Relaxed point defects in Al2SnTe (I-42d)

Each is one defect in a periodic cell, named by the atoms that it adds and removes. Nearby atoms may have rearranged, and its site needn't be the most stable one. Unless it was free, the lattice is the bulk crystal's, which may come from another functional.

One Te vacancy (Al24Sn12Te11, charge +2), relaxed in r2SCAN+rVV10:
47
Lattice="3.1048 -9.3145 -6.2259 3.1048 9.3145 -6.2259 9.3145 -3.1048 6.2259" pbc="T T T"
Sn 6.108 -3.115 -9.402
Al 7.96 -1.884 -8.076
Al 4.413 1.898 -8.064
Al 4.68 -4.607 -7.773
Te 6.228 -6.218 -6.226
Sn 9.257 -3.074 -6.168
Sn 3.087 3.118 -6.179
Al 4.575 -7.809 -4.727
Al 14.058 -4.621 -4.744
Al 10.767 -1.506 -4.72
Al 4.58 4.7 -4.698
Al 7.833 -4.679 -4.644
Al 4.302 -1.797 -4.396
Al 8.111 1.795 -4.353
Te 6.254 -9.311 -3.169
Sn 3.194 -6.224 -3.157
Te 12.362 -3.107 -3.184
Sn 9.318 -6.206 -3.107
Sn 9.332 -0.082 -3.052
Sn 3.115 0.089 -3.085
Te 6.182 3.172 -3.068
Sn 9.309 6.193 -3.12
Te 6.2 -3.154 -3.042
Al 10.874 -10.972 -1.601
Al 7.795 -7.69 -1.552
Al 1.562 -1.468 -1.585
Al 4.627 -4.778 -1.493
Al 10.839 -4.734 -1.55
Al 7.746 -1.478 -1.501
Al 4.7 1.463 -1.514
Al 10.856 1.483 -1.539
Al 7.745 4.819 -1.517
Sn 12.415 -6.231 -0.058
Te 9.336 -9.338 -0.023
Sn 6.228 -6.235 -0.023
Te 3.116 -3.085 -0.012
Te 9.308 -3.121 0.019
Sn 6.249 0.025 0.016
Te 9.295 3.128 -0.018
Al 10.968 -7.785 1.544
Al 4.808 -1.552 1.533
Al 7.661 -4.682 1.574
Al 10.925 -1.56 1.554
Al 7.682 1.581 1.568
Te 9.329 -6.236 3.102
Te 9.317 0.01 3.103
Sn 9.323 -3.103 6.163

One Te vacancy (Al24Sn12Te11, charge -2), relaxed in r2SCAN+rVV10:
47
Lattice="3.1048 -9.3145 -6.2259 3.1048 9.3145 -6.2259 9.3145 -3.1048 6.2259" pbc="T T T"
Sn 6.256 -3.072 -9.376
Sn 6.182 3.087 -9.338
Al 4.694 -4.447 -7.757
Al 5.196 1.098 -7.762
Al 7.132 -1.06 -7.735
Sn 9.006 -2.764 -6.353
Sn 3.335 2.808 -6.335
Te 6.269 -6.108 -6.199
Te 6.206 6.145 -6.22
Sn 3.425 -2.757 -6.116
Sn 9.019 2.722 -6.101
Al 10.788 -1.508 -4.755
Al 5.155 -0.945 -4.751
Al 7.32 0.874 -4.756
Al 4.592 -7.685 -4.709
Al 14.041 -4.7 -4.731
Al 4.532 4.546 -4.667
Al 7.918 -4.482 -4.607
Te 6.159 -9.288 -3.155
Te 12.425 -3.102 -3.204
Sn 9.331 -6.144 -3.062
Sn 9.29 -0.052 -3.137
Sn 3.173 -0.047 -3.128
Te 6.197 3.037 -3.117
Te 12.407 3.077 -3.12
Sn 9.252 6.209 -3.099
Te 6.195 -3.086 -3.02
Al 10.896 -10.972 -1.592
Al 7.696 -7.643 -1.562
Al 1.591 -1.481 -1.565
Al 10.95 1.295 -1.583
Al 7.55 4.878 -1.562
Al 4.68 -4.862 -1.517
Al 10.956 -4.72 -1.512
Al 7.818 -1.526 -1.491
Al 4.618 1.491 -1.524
Te 9.262 3.103 -0.074
Te 9.424 -9.221 -0.047
Sn 0.038 0.005 -0.016
Sn 6.215 0.005 -0.01
Te 9.236 -3.239 0.108
Al 11.163 -7.587 1.549
Al 4.719 -1.536 1.543
Al 7.423 -4.869 1.6
Al 11 -1.603 1.565
Al 7.638 1.581 1.57
Te 9.351 0.044 3.114

One Te vacancy (Al24Sn12Te11, charge -1, atomic moments summing to 0.5 μB), loosely relaxed in r2SCAN+rVV10:
47
Lattice="3.1048 -9.3145 -6.2259 3.1048 9.3145 -6.2259 9.3145 -3.1048 6.2259" pbc="T T T"
Sn 6.224 -3.047 -9.382
Sn 6.201 3.065 -9.333
Al 4.695 -4.436 -7.748
Al 7.183 -1.089 -7.71
Al 5.132 1.145 -7.728
Sn 9.033 -2.793 -6.343
Sn 3.299 2.832 -6.303
Te 6.278 -6.099 -6.207
Te 6.207 6.134 -6.215
Sn 3.393 -2.768 -6.098
Sn 9.04 2.723 -6.106
Al 14.049 -4.681 -4.767
Al 10.804 -1.504 -4.774
Al 5.149 -0.978 -4.773
Al 7.336 0.904 -4.783
Al 4.62 -7.683 -4.724
Al 7.92 -4.489 -4.598
Al 4.529 4.56 -4.649
Te 12.432 -3.095 -3.207
Te 6.157 -9.284 -3.142
Sn 9.338 -6.148 -3.065
Sn 9.28 -0.086 -3.132
Sn 3.164 -0.021 -3.115
Te 6.202 3.039 -3.125
Te 12.402 3.06 -3.11
Sn 9.259 6.214 -3.104
Te 6.182 -3.096 -3.025
Al 10.909 -10.962 -1.613
Al 7.709 -7.643 -1.567
Al 1.603 -1.523 -1.579
Al 10.917 1.301 -1.581
Al 7.573 4.87 -1.57
Al 4.676 -4.865 -1.506
Al 10.947 -4.713 -1.516
Al 7.792 -1.54 -1.486
Al 4.64 1.505 -1.521
Te 9.433 -9.226 -0.052
Te 9.26 3.109 -0.076
Sn 0.064 0.027 -0.042
Sn 6.209 0.003 -0.001
Te 9.226 -3.239 0.105
Al 4.712 -1.54 1.547
Al 11.142 -7.615 1.559
Al 7.426 -4.866 1.606
Al 10.968 -1.606 1.559
Al 7.643 1.584 1.565
Te 9.364 0.061 3.112

One Te vacancy (Al24Sn12Te11, charge -3, atomic moments summing to 0.4 μB), loosely relaxed in r2SCAN+rVV10:
47
Lattice="3.1048 -9.3145 -6.2259 3.1048 9.3145 -6.2259 9.3145 -3.1048 6.2259" pbc="T T T"
Sn 6.209 -3.023 -9.273
Te 9.246 -0.029 -9.338
Sn 6.21 3.073 -9.292
Al 4.636 -4.51 -7.766
Al 5.373 1.206 -7.486
Al 6.817 -1.166 -7.309
Sn 8.991 -2.792 -6.314
Sn 3.334 2.91 -6.315
Te 6.254 -6.163 -6.23
Te 6.231 6.174 -6.211
Sn 3.316 -2.887 -6.108
Sn 9.108 2.81 -6.118
Al 5.216 -1.112 -4.914
Al 7.254 1.007 -4.941
Al 4.613 -7.725 -4.659
Al 14.034 -4.656 -4.678
Al 10.746 -1.543 -4.703
Al 7.927 -4.569 -4.629
Al 4.503 4.648 -4.615
Sn 3.254 -0.102 -3.241
Sn 9.222 0.051 -3.233
Sn 9.348 -6.208 -3.077
Te 6.22 -3.112 -3.069
Te 12.438 -3.051 -3.143
Te 6.2 3.098 -3.139
Sn 9.267 6.221 -3.12
Al 10.893 -10.99 -1.574
Al 7.693 -7.681 -1.587
Al 10.968 -4.747 -1.557
Al 1.643 -1.454 -1.592
Al 7.82 -1.491 -1.572
Al 10.914 1.322 -1.616
Al 4.637 1.48 -1.595
Al 7.546 4.917 -1.569
Al 4.725 -4.828 -1.528
Sn 6.224 0.004 -0.055
Te 9.273 3.144 -0.066
Te 9.381 -9.275 -0.027
Te 9.277 -3.192 0.033
Sn 0.061 -0.004 -0.01
Al 11.042 -1.614 1.52
Al 7.663 1.56 1.529
Al 11.099 -7.681 1.571
Al 7.497 -4.802 1.559
Al 4.731 -1.482 1.555
Te 9.316 -6.216 3.109
Te 9.348 -0.02 3.078

One Sn vacancy (Al24Sn11Te12, charge -4), loosely relaxed in r2SCAN+rVV10:
47
Lattice="3.1048 -9.3145 -6.2259 3.1048 9.3145 -6.2259 9.3145 -3.1048 6.2259" pbc="T T T"
Sn 6.21 -2.913 -9.543
Al 4.641 -4.412 -7.966
Al 4.612 1.65 -7.856
Al 7.809 -1.669 -7.832
Te 6.087 -6.144 -6.331
Sn 9.307 -3.142 -6.216
Te 12.456 -0.166 -6.231
Te 6.147 -0.043 -6.216
Sn 3.142 3.146 -6.244
Al 3.898 -8.173 -5.295
Al 14.82 -4.22 -5.273
Al 7.796 -4.723 -4.721
Al 7.844 1.522 -4.688
Al 4.629 4.741 -4.708
Al 4.398 -1.556 -4.6
Al 10.762 -1.589 -4.622
Sn 3.14 -6.383 -3.303
Te 6.207 -9.3 -3.133
Sn 9.295 -6.227 -3.108
Te 6.165 -3.114 -3.121
Te 12.404 -3.145 -3.126
Sn 9.285 -0.022 -3.096
Te 6.218 3.105 -3.114
Sn 2.944 -0.014 -2.958
Al 4.603 -4.862 -1.62
Al 10.811 -4.677 -1.558
Al 10.87 1.487 -1.593
Al 7.808 -7.805 -1.536
Al 7.699 -1.419 -1.512
Al 4.584 1.509 -1.539
Al 7.828 4.737 -1.536
Al 11.356 -11.674 -0.985
Al 1.205 -0.784 -0.957
Sn 6.229 -6.258 -0.04
Sn 12.343 -6.227 -0.031
Te 3.219 -3.057 0.021
Te 9.444 3.185 0.001
Te 9.272 -3.06 0.054
Sn 6.173 0.079 0.055
Al 10.879 -7.838 1.549
Al 7.77 1.633 1.525
Al 7.636 -4.738 1.624
Al 10.987 -1.447 1.626
Al 4.877 -1.561 1.731
Te 9.353 -6.21 3.112
Te 9.272 0.036 3.118
Sn 6.419 -3.087 3.302

One Sn vacancy (Al24Sn11Te12, charge +2), relaxed in r2SCAN+rVV10:
47
Lattice="3.1048 -9.3145 -6.2259 3.1048 9.3145 -6.2259 9.3145 -3.1048 6.2259" pbc="T T T"
Sn 6.327 -3.147 -9.428
Sn 6.057 3.103 -9.265
Al 4.64 -4.401 -7.809
Al 4.588 1.484 -7.774
Al 7.705 -1.662 -7.738
Te 6.236 -6.101 -6.286
Sn 9.337 -3.107 -6.263
Te 12.399 0.045 -6.154
Sn 3.113 3.037 -6.225
Sn 9.28 3.112 -6.206
Te 6.154 6.22 -6.203
Te 6.123 -0.068 -6.133
Al 7.915 1.427 -4.696
Al 4.66 4.514 -4.663
Al 7.846 -4.559 -4.634
Al 10.861 -1.708 -4.638
Al 4.349 -1.52 -4.448
Al 4.918 -7.325 -4.325
Te 12.684 -3.248 -3.362
Sn 9.349 -0.156 -3.158
Sn 9.283 6.087 -3.173
Te 6.229 -9.322 -3.103
Sn 9.327 -6.147 -3.146
Te 6.143 -3.082 -3.072
Te 6.251 2.951 -3.118
Te 12.39 3.074 -3.055
Sn 2.769 -0.029 -2.805
Al 10.427 -10.54 -1.963
Al 10.956 -4.698 -1.67
Al 7.787 -7.593 -1.561
Al 10.855 1.32 -1.611
Al 7.72 4.673 -1.565
Al 4.621 -4.745 -1.542
Al 7.768 -1.479 -1.532
Al 4.616 1.388 -1.538
Al 1.088 -1.437 -1.131
Te 9.419 3.092 -0.12
Sn 12.41 -6.107 0.004
Te 9.361 -3.11 -0.026
Sn 6.253 0.035 -0.001
Al 11.559 4.474 0.976
Al 7.753 -4.689 1.508
Al 4.788 -1.548 1.507
Al 7.689 1.677 1.488
Al 11 -7.669 1.561
Al 10.954 -1.574 1.606
Te 9.315 0.12 3.093

One Sn vacancy (Al24Sn11Te12, charge -2), relaxed in r2SCAN+rVV10:
47
Lattice="3.1048 -9.3145 -6.2259 3.1048 9.3145 -6.2259 9.3145 -3.1048 6.2259" pbc="T T T"
Sn 6.299 -3.115 -9.448
Al 4.677 -4.437 -7.821
Al 7.763 -1.658 -7.784
Al 4.68 1.591 -7.825
Sn 9.36 -3.116 -6.263
Sn 9.327 3 -6.267
Te 6.213 6.17 -6.258
Te 6.245 -6.088 -6.246
Sn 3.131 3.055 -6.248
Te 6.082 -0.098 -6.123
Al 14.596 -4.665 -5.151
Al 4.586 -7.849 -4.846
Al 7.839 -4.562 -4.655
Al 10.886 -1.644 -4.696
Al 7.892 1.416 -4.708
Al 4.687 4.587 -4.712
Al 4.196 -1.548 -4.348
Te 12.633 -3.211 -3.295
Te 6.257 -9.344 -3.159
Sn 3.145 -6.302 -3.199
Sn 9.316 -6.151 -3.142
Te 6.129 -3.086 -3.055
Sn 9.368 -0.131 -3.149
Te 6.253 2.99 -3.128
Sn 2.6 -0.021 -2.664
Al 10.922 1.392 -1.659
Al 7.821 -7.723 -1.601
Al 10.93 -4.712 -1.619
Al 4.561 1.437 -1.567
Al 7.805 4.724 -1.61
Al 4.61 -4.834 -1.529
Al 7.767 -1.465 -1.53
Al 0.577 0.015 -0.53
Te 9.405 -9.428 -0.091
Te 9.418 3.105 -0.097
Sn 12.38 -6.192 0.032
Te 9.325 -3.127 0.005
Sn 6.188 0.026 -0.015
Al 10.912 -7.821 1.547
Al 4.786 -1.658 1.507
Al 7.664 1.657 1.465
Al 7.694 -4.812 1.56
Al 10.984 -1.531 1.626
Te 9.295 0.141 3.042
Te 9.366 -6.265 3.104
Sn 6.291 -3.15 3.072
Al 7.991 -1.759 4.586

One Sn vacancy (Al24Sn11Te12, charge -3, atomic moments summing to 0.4 μB), loosely relaxed in r2SCAN+rVV10:
47
Lattice="3.1048 -9.3145 -6.2259 3.1048 9.3145 -6.2259 9.3145 -3.1048 6.2259" pbc="T T T"
Sn 6.265 -2.871 -9.534
Al 4.628 -4.362 -7.981
Al 7.826 -1.637 -7.799
Al 4.603 1.638 -7.85
Te 6.094 -6.1 -6.359
Sn 9.313 -3.145 -6.208
Te 12.44 -0.148 -6.228
Te 6.125 -0.036 -6.193
Sn 3.145 3.149 -6.247
Al 14.79 -4.295 -5.372
Al 3.972 -8.133 -5.272
Al 7.793 -4.713 -4.71
Al 7.833 1.533 -4.69
Al 4.64 4.757 -4.743
Al 4.372 -1.564 -4.576
Al 10.759 -1.582 -4.618
Sn 3.132 -6.394 -3.299
Te 6.217 -9.313 -3.138
Sn 9.291 -6.222 -3.103
Te 6.158 -3.116 -3.12
Te 12.39 -3.141 -3.115
Sn 9.265 -0.022 -3.108
Te 6.206 3.127 -3.129
Sn 2.922 0.009 -2.941
Al 4.615 -4.874 -1.636
Al 10.806 -4.672 -1.556
Al 10.871 1.464 -1.614
Al 7.794 -7.789 -1.543
Al 7.704 -1.43 -1.516
Al 4.594 1.521 -1.532
Al 7.829 4.737 -1.533
Al 11.249 -11.666 -0.913
Al 1.242 -0.851 -0.927
Sn 6.217 -6.255 -0.046
Sn 12.332 -6.22 -0.027
Te 3.254 -3.053 0.029
Sn 6.183 0.072 0.047
Te 9.422 3.144 -0.016
Te 9.275 -3.061 0.059
Al 10.884 -7.85 1.54
Al 7.753 1.616 1.548
Al 7.658 -4.762 1.607
Al 10.985 -1.439 1.618
Al 4.906 -1.555 1.736
Te 9.356 -6.247 3.091
Te 9.296 0.042 3.139
Sn 6.444 -3.116 3.29

One Sn vacancy (Al24Sn11Te12, charge +1, atomic moments summing to 0.5 μB), relaxed in r2SCAN+rVV10:
47
Lattice="3.1048 -9.3145 -6.2259 3.1048 9.3145 -6.2259 9.3145 -3.1048 6.2259" pbc="T T T"
Sn 6.333 -2.998 -9.435
Te 9.284 -0.039 -9.352
Sn 6.096 3.03 -9.293
Al 4.679 -4.401 -7.838
Al 7.797 -1.666 -7.695
Al 4.545 1.561 -7.73
Te 5.98 -6.263 -6.222
Te 12.336 -0.024 -6.158
Sn 9.31 3.076 -6.227
Sn 3.123 3.153 -6.155
Sn 9.284 -3.179 -6.144
Te 6.146 -0.03 -6.135
Al 2.917 7.958 -5.35
Al 7.721 -4.743 -4.69
Al 7.869 1.5 -4.654
Al 4.114 -8.19 -4.636
Al 4.7 4.624 -4.623
Al 10.763 -1.717 -4.51
Al 4.412 -1.543 -4.54
Sn 9.308 6.084 -3.155
Sn 9.311 -6.179 -3.139
Te 12.534 -3.196 -3.145
Te 6.168 -3.1 -3.104
Sn 9.326 -0.038 -3.087
Te 12.412 3.022 -3.137
Te 6.247 3.04 -3.048
Sn 2.899 -0.03 -2.894
Al 10.428 -10.514 -1.984
Al 7.758 -7.67 -1.612
Al 4.677 -4.817 -1.618
Al 10.862 -4.682 -1.609
Al 7.725 -1.441 -1.54
Al 10.836 1.446 -1.525
Al 4.556 1.481 -1.482
Al 7.775 4.723 -1.471
Al 1.319 -1.567 -1.336
Sn 12.382 -6.145 -0.021
Te 3.19 -3.139 -0.002
Te 9.326 -3.058 0.003
Sn 6.256 0.12 0.009
Te 9.596 3.319 -0.007
Al 7.775 1.778 1.441
Al 11.003 -7.772 1.517
Al 7.748 -4.694 1.494
Al 4.826 -1.501 1.547
Al 10.982 -1.552 1.607
Te 9.325 0.141 3.066

One Sn vacancy (Al24Sn11Te12, charge -1, atomic moments summing to 0.5 μB), relaxed in r2SCAN+rVV10:
47
Lattice="3.1048 -9.3145 -6.2259 3.1048 9.3145 -6.2259 9.3145 -3.1048 6.2259" pbc="T T T"
Sn 6.308 -3.103 -9.452
Al 4.67 -4.443 -7.83
Al 7.755 -1.65 -7.772
Al 4.691 1.571 -7.822
Sn 9.352 -3.126 -6.261
Sn 9.33 2.994 -6.262
Sn 3.136 3.061 -6.257
Te 6.238 -6.087 -6.241
Te 6.072 -0.097 -6.1
Al 14.532 -4.64 -5.141
Al 4.602 -7.858 -4.826
Al 7.833 -4.562 -4.652
Al 10.873 -1.636 -4.707
Al 7.884 1.423 -4.704
Al 4.694 4.601 -4.745
Al 4.2 -1.57 -4.351
Te 12.624 -3.21 -3.3
Sn 3.139 -6.297 -3.188
Te 6.256 -9.35 -3.138
Sn 9.316 -6.151 -3.142
Te 6.14 -3.086 -3.053
Sn 9.373 -0.118 -3.146
Te 6.238 3 -3.138
Sn 2.623 0.013 -2.678
Al 10.933 1.411 -1.669
Al 7.828 -7.726 -1.604
Al 10.928 -4.717 -1.624
Al 7.786 4.712 -1.613
Al 4.623 -4.83 -1.537
Al 7.776 -1.463 -1.534
Al 4.576 1.454 -1.54
Al 0.613 -0.01 -0.522
Te 9.409 -9.435 -0.084
Te 9.413 3.105 -0.106
Sn 12.375 -6.2 0.025
Te 3.12 -3.114 -0.049
Te 9.33 -3.129 0.002
Sn 6.206 0.025 -0.011
Al 10.913 -7.817 1.546
Al 7.708 -4.818 1.549
Al 4.789 -1.64 1.505
Al 7.671 1.648 1.483
Al 10.973 -1.533 1.602
Te 9.383 -6.24 3.112
Sn 6.27 -3.175 3.06
Te 9.304 0.102 3.063
Al 7.941 -1.799 4.584

One Al vacancy (Al23Sn12Te12, charge -3), loosely relaxed in r2SCAN+rVV10:
47
Lattice="3.1048 -9.3145 -6.2259 3.1048 9.3145 -6.2259 9.3145 -3.1048 6.2259" pbc="T T T"
Sn 6.19 -3.058 -9.368
Al 4.735 1.767 -7.894
Al 4.708 -4.549 -7.771
Al 7.811 -1.634 -7.822
Sn 3.138 3.116 -6.258
Te 6.169 -6.221 -6.238
Sn 9.301 -3.112 -6.225
Te 6.191 -0.005 -6.237
Te 12.412 -0.02 -6.227
Sn 3.348 -8.91 -5.848
Al 14.174 -4.531 -4.767
Al 7.827 -4.713 -4.74
Al 4.522 -1.559 -4.657
Al 10.769 -1.569 -4.669
Al 7.864 1.546 -4.699
Al 4.564 4.716 -4.692
Sn 3.311 -6.558 -3.478
Te 6.169 -9.3 -3.141
Sn 9.276 -6.235 -3.112
Te 6.176 -3.156 -3.136
Te 12.402 -3.114 -3.102
Sn 9.289 -0.021 -3.112
Te 6.203 3.107 -3.131
Te 12.401 3.114 -3.113
Sn 3.063 -0.033 -3.048
Al 4.46 -4.903 -1.696
Al 7.711 -7.757 -1.583
Al 10.848 -4.781 -1.561
Al 7.702 -1.471 -1.565
Al 10.855 1.457 -1.569
Al 7.765 4.757 -1.555
Al 4.604 1.514 -1.526
Al 10.958 -11.091 -1.423
Al 1.408 -1.315 -1.35
Sn 6.161 -6.201 -0.086
Sn 12.39 -6.244 0.013
Te 3.141 -3.069 0.011
Te 9.302 -3.102 -0.001
Sn 6.173 0.007 0.008
Te 9.328 3.118 0.003
Al 7.622 -4.702 1.531
Al 11.006 -1.54 1.572
Al 7.669 1.544 1.562
Al 11.014 -7.849 1.661
Al 4.756 -1.522 1.673
Te 9.317 -0.006 3.119
Sn 6.269 -3.116 3.152

One Al vacancy (Al23Sn12Te12, charge -2, atomic moments summing to 0.4 μB), loosely relaxed in r2SCAN+rVV10:
47
Lattice="3.1048 -9.3145 -6.2259 3.1048 9.3145 -6.2259 9.3145 -3.1048 6.2259" pbc="T T T"
Sn 6.2 -3.063 -9.366
Te 9.265 -0.004 -9.388
Al 4.723 -4.563 -7.778
Al 7.824 -1.648 -7.826
Al 4.666 1.641 -7.835
Te 6.159 -6.234 -6.232
Sn 9.305 -3.122 -6.227
Te 6.195 -0.033 -6.226
Te 12.374 -0.015 -6.235
Sn 3.135 3.119 -6.248
Sn 3.259 -8.867 -5.811
Al 7.833 -4.727 -4.756
Al 14.136 -4.531 -4.7
Al 4.511 -1.574 -4.65
Al 10.738 -1.564 -4.663
Al 7.849 1.549 -4.692
Al 4.571 4.714 -4.698
Sn 3.137 -6.568 -3.441
Te 6.197 -3.156 -3.152
Sn 9.268 -6.247 -3.124
Te 12.352 -3.135 -3.088
Sn 3.099 0.01 -3.061
Sn 9.292 0.002 -3.105
Te 6.217 3.132 -3.134
Al 4.585 -4.958 -1.757
Al 7.703 -7.773 -1.617
Al 10.816 -4.804 -1.551
Al 7.718 -1.466 -1.556
Al 10.876 1.473 -1.57
Al 7.785 4.768 -1.554
Al 10.933 -11.023 -1.45
Al 4.633 1.54 -1.527
Al 1.524 -1.228 -1.293
Sn 6.198 -6.235 -0.065
Sn 12.405 -6.245 -0.009
Te 3.152 -3.116 -0.042
Te 9.305 -3.106 0.004
Sn 6.184 0.015 -0.002
Te 9.351 3.133 0.006
Al 7.65 -4.704 1.548
Al 10.967 -7.819 1.581
Al 4.762 -1.532 1.637
Al 10.994 -1.536 1.569
Al 7.677 1.553 1.554
Sn 6.279 -3.111 3.138
Te 9.321 0.007 3.116
Te 9.355 -6.152 3.18

One interstitial Te atom (Al24Sn12Te13, charge -2), relaxed in r2SCAN+rVV10:
49
Lattice="3.1048 -9.3145 -6.2259 3.1048 9.3145 -6.2259 9.3145 -3.1048 6.2259" pbc="T T T"
Sn 6.234 3.057 -9.319
Sn 6.233 -3.176 -9.199
Al 7.822 -1.64 -7.763
Al 4.652 1.668 -7.728
Al 4.825 -4.472 -7.35
Sn 9.4 -3.102 -6.227
Te 6.246 0.012 -6.195
Sn 3.133 9.198 -6.137
Te 6.347 -6.135 -5.961
Sn 3.202 -3.01 -5.999
Al 7.902 1.576 -4.678
Al 4.539 4.675 -4.677
Al 4.593 -7.81 -4.639
Al 14.116 -4.752 -4.569
Al 10.811 -1.537 -4.642
Al 8.081 -4.644 -4.501
Al 4.654 -1.45 -4.516
Sn 2.876 0.025 -3.297
Sn 9.515 -6.431 -3.201
Te 6.222 3.186 -3.169
Te 6.28 -9.337 -3.112
Te 6.273 -3.102 -3.079
Te 12.473 -3.138 -3.096
Sn 9.309 0.001 -3.113
Te 12.409 3.097 -3.107
Al 4.119 1.854 -1.908
Al 11.096 -5.04 -1.658
Al 7.868 4.918 -1.709
Al 7.844 -7.691 -1.58
Al 4.686 -4.779 -1.562
Al 11.054 -10.941 -1.482
Al 1.573 -1.476 -1.55
Al 7.68 -1.307 -1.515
Al 10.857 1.447 -1.541
Sn 5.622 0.203 -0.68
Te 9.397 -3.499 -0.411
Te 9.321 3.219 -0.125
Te 9.384 -9.326 0.043
Sn 6.265 -6.23 -0.029
Te 3.129 -3.121 -0.011
Sn 12.383 -0.012 0.051
Al 7.247 1.686 0.847
Te 8.33 -0.664 0.958
Al 4.907 -1.391 1.338
Al 7.78 -4.638 1.429
Al 10.695 -1.625 1.354
Al 11.008 -7.753 1.619
Sn 6.389 -2.936 2.96
Te 9.739 0.008 3.754

One interstitial Te atom (Al24Sn12Te13, charge -1, atomic moments summing to 0.4 μB), relaxed in r2SCAN+rVV10:
49
Lattice="3.1048 -9.3145 -6.2259 3.1048 9.3145 -6.2259 9.3145 -3.1048 6.2259" pbc="T T T"
Sn 6.21 3.046 -9.312
Sn 6.232 -3.171 -9.225
Al 7.801 -1.641 -7.768
Al 4.625 1.657 -7.72
Al 4.88 -4.511 -7.383
Te 6.217 6.166 -6.255
Sn 9.378 -3.1 -6.24
Te 6.232 0.01 -6.203
Sn 3.106 9.179 -6.14
Te 6.364 -6.186 -5.956
Sn 3.226 -3.056 -6.029
Al 10.811 -1.543 -4.668
Al 7.908 1.554 -4.7
Al 4.535 4.686 -4.698
Al 4.552 -7.834 -4.634
Al 14.078 -4.757 -4.569
Al 8.054 -4.629 -4.52
Al 4.637 -1.46 -4.528
Sn 9.466 -6.391 -3.185
Sn 2.97 0.07 -3.187
Te 6.273 3.227 -3.204
Te 6.26 -9.339 -3.119
Te 6.26 -3.133 -3.103
Te 12.452 -3.136 -3.098
Sn 9.331 0.001 -3.134
Al 4.322 1.901 -1.853
Al 7.875 4.963 -1.711
Al 7.831 -7.709 -1.582
Al 11.089 -5.022 -1.644
Al 4.688 -4.804 -1.573
Al 7.842 -1.475 -1.554
Al 11.025 -10.964 -1.478
Al 1.572 -1.467 -1.538
Al 10.849 1.467 -1.548
Sn 5.679 -0.03 -0.733
Te 9.476 -3.436 -0.265
Te 9.294 3.24 -0.151
Te 9.385 -9.33 0.029
Sn 6.273 -6.233 -0.032
Sn 12.358 -0.001 0.054
Al 7.156 1.801 0.802
Te 8.261 -0.522 0.91
Al 7.763 -4.644 1.449
Al 4.826 -1.443 1.37
Al 11.007 -7.764 1.609
Al 10.722 -1.476 1.551
Sn 6.382 -2.924 2.948
Te 9.322 -6.207 3.11
Te 9.664 0.036 3.725

One interstitial Sn atom (Al24Sn13Te12, charge +2), relaxed in r2SCAN+rVV10:
49
Lattice="3.1048 -9.3145 -6.2259 3.1048 9.3145 -6.2259 9.3145 -3.1048 6.2259" pbc="T T T"
Sn 6.22 -3.064 -9.292
Sn 6.213 3.069 -9.331
Al 7.779 -1.611 -7.761
Al 4.668 1.608 -7.802
Al 4.717 -4.528 -7.726
Sn 3.143 -9.312 -6.202
Te 6.228 -6.218 -6.209
Sn 3.108 -3.108 -6.229
Sn 9.302 -3.065 -6.199
Te 6.219 0.024 -6.207
Te 12.436 -0.012 -6.2
Sn 9.34 3.081 -6.21
Sn 3.189 3.165 -6.247
Al 7.865 -4.662 -4.688
Al 4.56 -1.547 -4.705
Al 4.587 -7.774 -4.643
Al 14.111 -4.626 -4.629
Al 10.809 -1.576 -4.649
Al 7.808 1.621 -4.64
Al 4.564 4.739 -4.622
Te 6.11 -3.201 -3.183
Sn 9.311 0.022 -3.155
Te 6.236 -9.321 -3.106
Te 12.414 -3.119 -3.096
Te 6.215 3.177 -3.085
Sn 9.228 -6.168 -3.046
Sn 3.228 -0.03 -3.049
Al 7.603 -1.578 -1.703
Al 11.034 1.617 -1.709
Al 10.889 -4.787 -1.568
Al 4.699 1.54 -1.558
Al 10.894 -10.974 -1.503
Al 7.758 -7.716 -1.516
Al 4.622 -4.819 -1.504
Al 1.614 -1.425 -1.506
Al 7.765 4.841 -1.54
Sn 9.329 0.01 -0.093
Te 9.329 -3.151 -0.013
Te 3.135 -3.105 0.028
Sn 6.161 -0.019 0.007
Te 9.337 3.183 -0.005
Al 11.025 -7.797 1.539
Al 7.655 -4.653 1.556
Al 4.768 -1.592 1.62
Al 11.102 -1.563 1.672
Al 7.585 1.599 1.673
Te 9.448 -6.118 3.018
Sn 6.272 -3.099 3.142
Te 9.357 0.023 3.232

One interstitial Sn atom (Al24Sn13Te12, charge +4), relaxed in r2SCAN+rVV10:
49
Lattice="3.1048 -9.3145 -6.2259 3.1048 9.3145 -6.2259 9.3145 -3.1048 6.2259" pbc="T T T"
Sn 5.832 -3.035 -9.02
Al 4.669 1.772 -7.753
Al 7.741 -1.526 -7.678
Al 4.52 -4.87 -7.575
Sn 3.208 -2.968 -6.295
Te 6.26 -6.306 -6.176
Sn 9.307 -3.079 -6.249
Te 6.231 0.152 -6.195
Al 4.582 -7.816 -4.652
Al 7.896 -4.626 -4.663
Al 4.667 -1.492 -4.675
Al 10.684 -1.437 -4.712
Al 4.59 4.635 -4.711
Al 13.794 -4.593 -4.64
Al 7.858 1.683 -4.627
Sn 4.351 7.665 -4.649
Sn 3.134 -6.22 -3.159
Te 6.282 -3.063 -3.159
Sn 9.366 -6.17 -3.139
Te 12.353 -2.917 -3.113
Sn 3.138 -0.004 -3.123
Sn 9.279 0.079 -3.106
Te 6.169 3.167 -3.06
Sn 9.364 6.068 -3.13
Te 6.342 -9.263 -3.022
Al 10.689 -10.798 -1.727
Al 4.872 -4.86 -1.731
Al 10.904 -4.687 -1.624
Al 1.624 -1.568 -1.627
Al 7.804 -1.449 -1.562
Al 4.693 1.411 -1.56
Al 10.853 1.502 -1.586
Al 7.913 -7.554 -1.469
Al 7.751 4.766 -1.529
Sn 12.246 6.19 -0.176
Te 3.277 -3.233 -0.093
Te 9.375 -9.277 0.021
Sn 6.276 -6.183 0.027
Te 9.367 -3.094 -0.044
Sn 6.252 -0.017 -0.021
Sn 12.337 0.044 0.025
Te 9.275 3.094 -0.02
Al 11.093 -7.716 1.497
Al 7.807 -4.663 1.525
Al 7.634 1.57 1.533
Al 4.876 -1.567 1.572
Al 10.965 -1.605 1.556
Te 9.374 -6.264 3.066
Te 9.301 -0.019 3.053
